Relaxed point defects in Cu2In2SeS3 (C2)

Each is one defect in a periodic cell, named by the atoms that it adds and removes. Nearby atoms may have rearranged, and its site needn't be the most stable one. Unless it was free, the lattice is the bulk crystal's, which may come from another functional.

One interstitial Na atom (Cu12In12NaS18Se6, charge -1), relaxed in r2SCAN:
49
Lattice="-3.8115 8.3863 -5.008 3.8115 8.3863 5.008 4.9406 0 -10.0207" pbc="T T T"
Cu 1.772 8.382 -13.049
S 2.508 6.944 -11.41
S 2.532 12.541 -11.382
Se 5.031 4.363 -9.829
In 3.042 2.716 -9.478
In 3.118 8.31 -9.417
In 3.066 13.909 -9.374
S 1.224 9.788 -8.778
Cu -0.502 8.578 -8.066
Cu 5.489 11.07 -7.983
Cu 5.762 5.701 -7.944
S 3.691 1.207 -7.576
S 3.772 6.785 -7.557
S 3.679 12.37 -7.5
Cu 1.826 5.647 -7.115
Cu 1.803 11.149 -7.03
S 0.149 7.052 -6.5
S 6.197 9.573 -6.333
In 4.372 2.756 -5.756
In 4.4 13.905 -5.674
In 4.278 8.208 -5.582
Se 2.402 4.309 -5.132
Se 2.438 15.477 -5.081
Se 2.477 9.949 -5.003
In 0.486 13.686 -4.754
In 0.542 8.321 -4.454
In 0.473 2.72 -4.327
S 4.94 12.528 -3.682
S 4.903 6.878 -3.583
S -1.382 9.7 -3.644
Cu 3.04 5.6 -3.169
Cu 3.097 11.285 -3.006
S -1.253 3.712 -2.838
S 1.139 12.437 -2.759
S 1.26 1.103 -2.538
S 1.215 6.829 -2.539
Na 1.417 15.11 -2.388
Cu -0.66 11.227 -2.093
Cu 5.593 8.437 -2.026
Cu -0.591 5.631 -1.859
S 3.677 3.964 -1.675
S 3.83 9.78 -1.419
In 1.807 2.627 -0.655
In 1.945 8.328 -0.677
In 2.281 13.337 -0.246
Se 0.043 9.976 -0.07
Se 0.105 15.388 0.055
S 2.58 6.935 1.301
Cu 3.085 8.365 3.151

One interstitial Na atom (Cu12In12NaS18Se6, atomic moments summing to 0.7 μB), relaxed in r2SCAN:
49
Lattice="-3.8115 8.3863 -5.008 3.8115 8.3863 5.008 4.9406 0 -10.0207" pbc="T T T"
Cu 1.836 8.367 -12.984
S 2.543 7.023 -11.299
Se 4.905 4.333 -10.048
Se 4.908 15.516 -9.993
In 3.333 8.543 -9.454
In 2.961 13.88 -9.51
In 3.025 2.705 -9.332
Na 1.163 6.84 -8.841
S 1.087 9.591 -8.689
Cu 5.551 5.63 -8.084
Cu -0.876 8.366 -8.038
Cu 5.607 11.336 -7.935
S 3.444 12.117 -7.852
S 3.729 1.153 -7.53
S 3.67 6.843 -7.535
Cu 1.604 11.041 -7.008
Cu 1.855 5.456 -6.753
S 6.239 4.111 -6.504
S -0.005 6.92 -6.352
S 6.252 9.768 -6.378
S -0.032 12.491 -6.362
In 4.485 13.483 -6.018
In 4.39 2.64 -5.663
In 4.349 8.317 -5.643
Se 2.519 15.352 -5.111
Se 2.454 9.956 -4.995
Se 2.533 4.258 -4.861
In 0.514 2.711 -4.359
In 0.567 13.874 -4.37
In 0.569 8.315 -4.343
S -1.34 4.22 -3.579
S 4.925 6.945 -3.648
S -1.36 9.715 -3.625
S 4.942 12.494 -3.542
Cu 3.152 11.193 -2.97
Cu 3.189 5.632 -2.946
S 1.14 1.187 -2.487
S 1.269 6.791 -2.507
S 1.245 12.383 -2.503
Cu -0.667 5.707 -1.962
Cu 5.655 8.351 -1.987
Cu -0.689 11.212 -2.032
S 3.912 9.72 -1.39
In 2.03 8.265 -0.664
In 1.861 2.691 -0.623
In 1.862 13.885 -0.626
Se 0.281 10.082 -0.065
S 2.447 6.912 1.388
Cu 3.051 8.386 3.041

One interstitial Na atom (Cu32In32NaS48Se16, charge +1), relaxed in r2SCAN:
129
Lattice="4.9406 11.1817 -10.0207 -4.9406 11.1817 10.0207 15.034 0 -5.0151" pbc="T T T"
Cu 16.848 11.169 -12.036
S 15.075 12.46 -11.356
In 13.092 11.082 -10.68
Se 17.473 9.953 -10.013
Se 11.204 12.721 -10.037
Se 17.497 15.51 -10.049
In 15.588 8.291 -9.388
In 9.304 11.076 -9.382
In 15.602 13.885 -9.363
S 13.692 9.75 -8.664
S 7.398 12.517 -8.645
S 13.676 15.303 -8.646
Cu 11.905 8.446 -8.079
Cu 5.635 11.173 -8.024
Cu 11.895 13.977 -8.035
S 9.985 9.557 -7.521
S 3.723 12.345 -7.516
S 9.988 15.146 -7.522
Cu 14.409 5.576 -7.024
Cu 8.083 8.367 -6.986
Cu 14.351 11.211 -7.021
Cu 8.066 13.986 -7.007
Cu 14.36 16.766 -7.007
S 12.738 7.058 -6.451
S 6.312 9.709 -6.388
S 12.57 12.515 -6.402
S 6.288 15.306 -6.394
S 12.578 18.083 -6.402
In 10.905 5.664 -5.741
In 4.325 8.359 -5.71
In 10.648 11.087 -5.664
In 10.65 16.664 -5.655
In 4.372 13.875 -5.647
Na 8.751 4.072 -5.014
Se 15.023 4.32 -5.02
Se 8.747 7.049 -5.017
Se 8.747 12.719 -5.018
Se 8.748 18.297 -5.018
In 13.14 2.666 -4.369
In 6.85 11.083 -4.357
In 13.127 13.871 -4.374
In 6.849 16.661 -4.364
In 13.15 19.429 -4.377
In 6.589 5.655 -4.277
In 13.173 8.354 -4.316
S 11.199 4.13 -3.695
S 4.767 7.07 -3.584
S 11.195 9.713 -3.643
S 4.937 12.519 -3.627
S 11.219 15.31 -3.634
S 4.929 18.088 -3.627
S 11.236 20.866 -3.627
Cu 3.101 5.576 -3.003
Cu 9.427 8.359 -3.041
Cu 3.159 11.205 -3.004
Cu 9.444 13.979 -3.019
Cu 3.151 16.758 -3.019
Cu 9.443 19.551 -3.021
Cu 9.453 2.678 -2.906
S 7.504 3.996 -2.543
S 13.79 6.747 -2.527
S 1.242 6.788 -2.506
S 7.536 9.554 -2.508
S 13.799 12.346 -2.512
S 1.243 12.36 -2.507
S 7.534 15.145 -2.506
S 1.244 17.931 -2.506
S 7.528 20.707 -2.501
Cu 5.6 2.814 -2.014
Cu 11.858 5.575 -2.025
Cu 11.876 11.177 -2.003
Cu 5.616 13.982 -1.991
Cu 11.893 16.777 -1.999
Cu 5.597 19.555 -1.991
Cu 5.605 8.451 -1.948
S 3.818 4.124 -1.387
S 10.102 6.911 -1.39
S 3.814 9.745 -1.365
S 10.11 12.511 -1.384
S 3.832 15.297 -1.382
S 10.113 18.095 -1.382
S 3.825 20.885 -1.384
In 1.897 13.887 -0.657
In 1.897 2.687 -0.648
In 8.19 5.489 -0.638
In 1.909 8.296 -0.632
In 8.196 11.076 -0.64
In 8.191 16.666 -0.647
In 1.904 19.455 -0.646
Se 6.274 7.109 -0.018
Se 12.556 9.906 -0.015
Se 0.022 9.954 -0.021
Se 6.293 12.719 0.001
Se -0.002 15.51 0.011
Se 6.28 18.291 0.002
Se 0.002 21.088 -0.001
In 4.366 5.482 0.648
In 10.657 8.271 0.646
In 10.66 13.864 0.647
In 4.368 16.666 0.639
In 4.406 11.078 0.659
S 2.432 12.465 1.329
S 2.452 6.918 1.375
S 8.744 9.706 1.377
S 8.747 15.306 1.378
S 2.464 18.097 1.383
Cu 0.675 5.589 1.995
Cu 6.973 8.367 1.985
Cu 0.66 11.161 2.012
Cu 6.968 13.986 2.01
Cu 0.709 16.753 2.016
S 5.055 9.525 2.494
S 5.076 15.179 2.539
S -1.212 17.93 2.516
Cu 3.114 13.859 2.903
Cu 3.127 8.377 3.015
Cu 9.423 11.173 3.011
S 1.332 9.681 3.622
S 7.645 12.496 3.621
S 1.366 15.307 3.684
In -0.591 8.248 4.373
In 5.782 11.003 4.351
In -0.584 13.852 4.369
Se 3.809 12.552 5.003
Se -2.469 15.503 5.007
In 1.836 11 5.67
S -0.017 12.503 6.392
Cu -1.791 11.167 7.002
S -3.695 12.343 7.514
